Relaxed point defects in Nb3Ge (Pm-3n)

Each is one defect in a periodic cell, named by the atoms that it adds and removes. Nearby atoms may have rearranged, and its site needn't be the most stable one. Unless it was free, the lattice is the bulk crystal's, which may come from another functional.

Hf in place of one Ge atom (Ge15HfNb48), relaxed in r2SCAN:
64
Lattice="10.2939 0 0 0 10.2939 0 0 0 10.2939" pbc="T T T"
Hf 0 0 0
Ge 5.147 0 0
Nb 2.633 1.285 0
Nb 7.661 1.285 0
Nb 2.558 3.87 0
Nb 7.736 3.87 0
Ge 0 5.147 0
Ge 5.147 5.147 0
Nb 2.558 6.424 0
Nb 7.736 6.424 0
Nb 2.633 9.009 0
Nb 7.661 9.009 0
Nb 0 2.633 1.285
Nb 5.147 2.573 1.274
Nb 0 7.661 1.285
Nb 5.147 7.721 1.274
Nb 1.285 0 2.633
Nb 3.87 0 2.558
Nb 6.424 0 2.558
Nb 9.009 0 2.633
Ge 2.58 2.58 2.58
Ge 7.714 2.58 2.58
Nb 1.274 5.147 2.573
Nb 3.865 5.147 2.575
Nb 6.429 5.147 2.575
Nb 9.02 5.147 2.573
Ge 2.58 7.714 2.58
Ge 7.714 7.714 2.58
Nb 0 2.558 3.87
Nb 5.147 2.575 3.865
Nb 0 7.736 3.87
Nb 5.147 7.719 3.865
Ge 0 0 5.147
Ge 5.147 0 5.147
Nb 2.573 1.274 5.147
Nb 7.721 1.274 5.147
Nb 2.575 3.865 5.147
Nb 7.719 3.865 5.147
Ge 0 5.147 5.147
Ge 5.147 5.147 5.147
Nb 2.575 6.429 5.147
Nb 7.719 6.429 5.147
Nb 2.573 9.02 5.147
Nb 7.721 9.02 5.147
Nb 0 2.558 6.424
Nb 5.147 2.575 6.429
Nb 0 7.736 6.424
Nb 5.147 7.719 6.429
Nb 1.285 0 7.661
Nb 3.87 0 7.736
Nb 6.424 0 7.736
Nb 9.009 0 7.661
Ge 2.58 2.58 7.714
Ge 7.714 2.58 7.714
Nb 1.274 5.147 7.721
Nb 3.865 5.147 7.719
Nb 6.429 5.147 7.719
Nb 9.02 5.147 7.721
Ge 2.58 7.714 7.714
Ge 7.714 7.714 7.714
Nb 0 2.633 9.009
Nb 5.147 2.573 9.02
Nb 0 7.661 9.009
Nb 5.147 7.721 9.02
